Relaxed structures: Ba2V2O7

In Ba2V2O7, one V atom in 8 (5-fold site) was replaced by Ti or Mo. All runs used one cell of 44 atoms, in which the atoms and the lattice relaxed.

Ba2V2O7 (P-1), relaxed in HSE06:
{"group": "P-1", "cell": {"a": 7.106, "b": 7.402, "c": 7.646, "alpha": 89.09, "beta": 63.23, "gamma": 83.79}, "sites": [["Ba", "2i", 0.2028, 0.4338, 0.2245], ["Ba", "2i", 0.2589, 0.8537, 0.8058], ["O", "2i", 0.0378, 0.9018, 0.6074], ["O", "2i", 0.1565, 0.229, 0.9281], ["O", "2i", 0.2108, 0.4318, 0.6061], ["O", "2i", 0.2255, 0.8013, 0.182], ["O", "2i", 0.3657, 0.1105, 0.245], ["O", "2i", 0.3948, 0.5073, 0.842], ["O", "2i", 0.4455, 0.8136, 0.4028], ["V", "2i", 0.2121, 0.9469, 0.3464], ["V", "2i", 0.3305, 0.3383, 0.7368]]}

Ba2V2O7 (P-1), relaxed in PBEsol:
{"group": "P-1", "cell": {"a": 7.049, "b": 7.313, "c": 7.563, "alpha": 88.89, "beta": 63.3, "gamma": 84.19}, "sites": [["Ba", "2i", 0.1991, 0.432, 0.2246], ["Ba", "2i", 0.2589, 0.8566, 0.8064], ["O", "2i", 0.0348, 0.8964, 0.6086], ["O", "2i", 0.1505, 0.2302, 0.9303], ["O", "2i", 0.2139, 0.4345, 0.5978], ["O", "2i", 0.2212, 0.7968, 0.1788], ["O", "2i", 0.3723, 0.1115, 0.2307], ["O", "2i", 0.3983, 0.5101, 0.841], ["O", "2i", 0.4453, 0.8192, 0.4034], ["V", "2i", 0.2127, 0.9466, 0.3431], ["V", "2i", 0.3317, 0.3392, 0.7342]]}

Ba2V2O7 (P-1), relaxed in r2SCAN:
{"group": "P-1", "cell": {"a": 7.104, "b": 7.378, "c": 7.632, "alpha": 89.04, "beta": 63.15, "gamma": 84.05}, "sites": [["Ba", "2i", 0.1986, 0.4335, 0.2258], ["Ba", "2i", 0.2591, 0.856, 0.8057], ["O", "2i", 0.0357, 0.8974, 0.6068], ["O", "2i", 0.1516, 0.2316, 0.9287], ["O", "2i", 0.2174, 0.4335, 0.5984], ["O", "2i", 0.2213, 0.7989, 0.18], ["O", "2i", 0.3699, 0.1104, 0.2331], ["O", "2i", 0.3984, 0.5082, 0.8407], ["O", "2i", 0.4454, 0.8188, 0.4015], ["V", "2i", 0.2125, 0.9471, 0.3432], ["V", "2i", 0.3324, 0.3389, 0.7348]]}

Ti substituting for V (5-fold site) in Ba2V2O7 (P-1), 1 in 8, spin-polarized, relaxed in PBEsol (doubtful: this method may have relaxed the cell to another structure than the given one):
44
Lattice="-3.7599 -0.0084 6.7464 6.4234 -7.4152 -0.0011 4.125 7.1426 6.6892" pbc="T T T"
O 4.445 -3.791 1.018
Ba 5.337 -6.314 1.312
O 2.003 -1.575 1.301
V 2.668 -0.491 2.35
O 6.621 -3.385 2.645
O 1.176 0.678 2.649
O 4.386 -1.47 2.716
O 3.125 -4.389 3.966
O 5.432 -6.117 4.069
O 2.31 -0.793 4.169
V 0.815 0.319 4.433
O 6.974 -0.966 4.774
V 4.384 -4.992 4.929
V 4.918 2.436 4.944
O -0.071 -0.917 5.147
Ba 0.891 -3.283 5.167
Ba 7.923 -3.319 5.223
Ba 4.556 -1.03 5.491
O 1.365 1.403 5.549
O 5.273 -3.701 5.609
O 3.711 -5.795 6.285
O 4.276 1.626 6.331
O 2.344 -1.737 7.239
O 3.117 5.482 7.153
O 1.429 3.471 7.832
O 5.445 -1.788 7.879
O 6.951 0.582 8.019
Ba 2.273 0.922 8.119
Ba 5.929 2.891 8.192
Ba 5.147 -4.348 8.251
O -0.265 0.696 8.262
V 1.638 -2.598 8.524
V 2.461 4.664 8.494
Ti 6.214 -0.701 8.981
O 4.607 0.587 9.407
O 3.687 3.898 9.373
O 1.545 5.864 9.425
O 1.863 1.246 10.705
O -0.073 3.255 10.836
O 5.799 -1.042 10.939
V 4.461 0.069 11.079
O 4.799 1.244 12.215
Ba 1.575 6.075 12.229
O 2.311 3.539 12.327

Ti substituting for V (5-fold site) in Ba2V2O7 (P-1), 1 in 8, spin-polarized, relaxed in r2SCAN (second run):
44
Lattice="-3.7357 -0.1197 6.822 6.2881 -7.3382 0.0686 4.265 7.2022 6.7394" pbc="T T T"
O 4.384 -3.76 1.093
O 2.026 -1.474 1.245
Ba 5.31 -6.245 1.375
V 2.665 -0.457 2.378
O 6.572 -3.311 2.71
O 1.222 0.72 2.697
O 4.344 -1.482 2.823
O 5.326 -6.067 4.111
O 3.078 -4.274 4.105
O 2.216 -0.87 4.168
V 0.778 0.297 4.482
V 4.318 -4.96 5.031
V 5.186 2.426 4.991
Ba 7.944 -3.262 5.245
O -0.136 -0.9 5.217
O 6.93 -0.877 5.181
Ba 0.836 -3.285 5.302
Ba 4.43 -1.167 5.592
O 1.388 1.352 5.594
O 5.268 -3.725 5.729
O 4.497 1.595 6.322
O 3.636 -5.789 6.367
O 3.266 5.515 7.191
O 2.264 -1.792 7.351
O 1.56 3.518 7.85
O 5.256 -1.758 8.08
Ba 2.388 0.947 8.144
O 7.027 0.636 8.33
Ba 6.014 3.04 8.334
Ba 5.126 -4.351 8.37
O -0.143 0.617 8.484
V 2.545 4.741 8.514
V 1.607 -2.664 8.657
Ti 5.975 -0.695 9.213
O 1.585 5.974 9.399
O 4.623 0.66 9.53
O 3.737 4.036 9.476
O 2.438 1.212 10.869
O 0.24 3.051 10.888
O 5.547 -1.081 11.026
V 4.169 0.175 11.293
Ba 1.594 6.046 12.234
O 4.807 1.201 12.411
O 2.43 3.52 12.526

Mo substituting for V (5-fold site) in Ba2V2O7 (P-1), 1 in 8, spin-polarized, relaxed in HSE06:
44
Lattice="-3.7121 -0.1104 6.8137 6.3091 -7.4363 0.0925 4.2565 7.256 6.7511" pbc="T T T"
O 4.481 -3.794 1.113
O 2.077 -1.499 1.249
Ba 5.252 -6.382 1.359
V 2.659 -0.46 2.371
O 1.168 0.676 2.634
O 6.646 -3.238 2.735
O 4.39 -1.49 2.774
O 5.355 -6.084 4.106
O 2.256 -0.808 4.144
O 3.129 -4.241 4.219
V 0.758 0.336 4.421
V 5.138 2.387 5.015
V 4.353 -5.012 5.068
O -0.124 -0.884 5.121
Ba 0.843 -3.282 5.311
Ba 7.97 -3.304 5.33
O 6.979 -0.898 5.266
Ba 4.449 -1.274 5.506
O 1.357 1.373 5.527
O 5.316 -3.811 5.799
O 4.496 1.54 6.329
O 3.685 -5.88 6.363
O 3.239 5.522 7.237
O 2.342 -1.809 7.328
O 1.586 3.483 7.859
O 5.452 -1.792 8.074
Ba 2.375 0.927 8.101
Ba -1.152 2.983 8.313
Ba 6.049 3.042 8.334
O -0.142 0.635 8.497
V 1.696 -2.665 8.643
V 2.576 4.684 8.55
O 7.061 0.753 8.698
Mo 6.098 -0.662 9.225
O 4.515 0.506 9.523
O 3.79 3.967 9.461
O 1.604 5.799 9.489
O 2.41 1.171 10.875
O 0.195 2.985 10.939
O 5.629 -0.96 11.073
V 4.089 0.219 11.315
Ba 1.61 6.073 12.269
O 4.731 1.269 12.389
O 2.392 3.504 12.51

Mo substituting for V (5-fold site) in Ba2V2O7 (P-1), 1 in 8, spin-polarized, relaxed in r2SCAN (second run):
44
Lattice="-3.7208 -0.0953 6.7991 6.3382 -7.4467 0.0835 4.2266 7.2321 6.7306" pbc="T T T"
O 4.475 -3.809 1.117
O 2.059 -1.526 1.231
Ba 5.291 -6.395 1.313
V 2.658 -0.467 2.346
O 1.182 0.691 2.616
O 6.651 -3.266 2.757
O 4.396 -1.472 2.761
O 5.377 -6.114 4.073
O 2.241 -0.829 4.131
O 3.154 -4.233 4.157
V 0.755 0.334 4.416
V 4.375 -5.016 5.028
V 5.122 2.375 4.991
O -0.128 -0.883 5.153
Ba 0.868 -3.274 5.29
Ba 7.989 -3.323 5.299
O 6.991 -0.938 5.308
Ba 4.46 -1.274 5.489
O 1.369 1.386 5.523
O 5.342 -3.816 5.77
O 3.687 -5.877 6.336
O 4.462 1.543 6.325
O 3.234 5.485 7.224
O 2.365 -1.822 7.303
O 1.538 3.466 7.85
O 5.44 -1.814 8.039
Ba 2.368 0.909 8.075
Ba -1.184 2.982 8.302
Ba 6.013 3.023 8.316
O -0.153 0.639 8.417
V 2.541 4.66 8.547
V 1.694 -2.666 8.632
O 7.053 0.724 8.609
Mo 6.098 -0.672 9.194
O 4.544 0.493 9.493
O 3.748 3.92 9.473
O 1.56 5.801 9.479
O 2.372 1.136 10.848
O 0.177 3.002 10.875
O 5.621 -1 11.012
V 4.049 0.229 11.306
Ba 1.574 6.066 12.239
O 4.754 1.3 12.357
O 2.385 3.503 12.473
